Relaxed point defects in ZrMo2 (Fd-3m)

Each is one defect in a periodic cell, named by the atoms that it adds and removes. Nearby atoms may have rearranged, and its site needn't be the most stable one. Unless it was free, the lattice is the bulk crystal's, which may come from another functional.

One Zr vacancy (Mo32Zr15), relaxed in r2SCAN:
47
Lattice="7.5968 -7.5968 0 7.5968 0 -7.5968 -15.1936 15.1936 15.1936" pbc="T T T"
Mo 11.398 -5.698 -5.698
Mo 9.495 -3.796 -5.698
Mo 7.603 -1.882 -5.704
Mo 5.714 0.006 -5.704
Mo 9.495 -5.698 -3.796
Mo 5.704 -1.893 -3.805
Zr 8.552 -2.849 -2.849
Zr 4.748 0.955 -2.849
Mo 7.603 -5.704 -1.882
Mo 5.704 -3.805 -1.893
Mo 3.792 -1.893 -1.893
Mo 1.893 0.006 -1.882
Zr 6.646 -0.951 -0.951
Zr 2.842 2.842 -0.943
Mo 5.714 -5.704 0.006
Mo 1.893 -1.882 0.006
Mo 3.782 0.006 0.006
Mo 5.695 1.899 0.001
Mo 0.006 3.782 0.006
Mo 1.899 5.695 0.001
Zr 4.748 -2.849 0.955
Mo 5.695 0.001 1.899
Mo 3.782 1.893 1.893
Mo 1.893 3.782 1.893
Mo 0.001 5.695 1.899
Zr 2.842 -0.943 2.842
Zr -0.943 2.842 2.842
Mo 0.006 0.006 3.782
Mo 1.893 1.893 3.782
Mo -3.798 3.799 3.799
Mo 3.792 3.792 3.792
Mo -1.9 5.697 3.799
Zr 0.944 4.748 4.748
Zr -2.849 8.541 4.748
Mo 1.899 0.001 5.695
Mo 0.001 1.899 5.695
Mo -1.9 3.799 5.697
Mo -3.798 5.697 5.697
Zr -4.747 10.447 6.646
Zr -0.943 6.654 6.654
Mo -3.796 7.597 7.597
Mo -7.596 11.398 7.597
Zr -2.849 4.748 8.541
Zr -6.647 8.546 8.546
Zr -4.747 6.646 10.447
Zr -8.547 10.447 10.447
Mo -7.596 7.597 11.398

One Mo vacancy (Mo31Zr16), relaxed in r2SCAN:
47
Lattice="7.5968 -7.5968 0 7.5968 0 -7.5968 -15.1936 15.1936 15.1936" pbc="T T T"
Mo 11.407 -5.698 -5.698
Mo 9.496 -3.787 -5.698
Mo 7.58 -1.899 -5.679
Mo 5.698 -0.017 -5.679
Mo 9.496 -5.698 -3.787
Zr 8.531 -2.851 -2.851
Zr 4.745 0.934 -2.851
Mo 7.58 -5.679 -1.899
Mo 1.918 -0.017 -1.899
Zr 6.623 -0.973 -0.973
Zr 2.851 2.851 -0.934
Mo 5.698 -5.679 -0.017
Mo 1.918 -1.899 -0.017
Mo 3.798 0 0
Mo 5.679 1.899 0.017
Mo 0 3.798 0
Mo 1.899 5.679 0.017
Zr 4.745 -2.851 0.934
Zr 0.973 0.973 0.973
Mo 5.679 0.017 1.899
Mo 0.017 5.679 1.899
Mo 3.782 1.965 1.965
Mo 1.965 3.782 1.965
Zr 2.851 -0.934 2.851
Zr -0.934 2.851 2.851
Mo 0 0 3.798
Mo 1.965 1.965 3.782
Mo -3.798 3.798 3.798
Mo -1.899 5.698 3.787
Zr 0.916 4.769 4.769
Zr -2.828 8.513 4.769
Mo 1.899 0.017 5.679
Mo 0.017 1.899 5.679
Mo -1.899 3.787 5.698
Mo -3.81 5.698 5.698
Zr -0.941 6.656 6.656
Zr -4.769 10.425 6.681
Mo -3.798 7.597 7.597
Mo -7.597 11.395 7.597
Zr -2.828 4.769 8.513
Zr -6.656 8.538 8.538
Zr -4.769 6.681 10.425
Zr -8.513 10.425 10.425
Mo -7.597 7.597 11.395
Mo -9.562 13.229 11.412
Mo -9.562 11.412 13.229
Mo -11.379 13.229 13.229
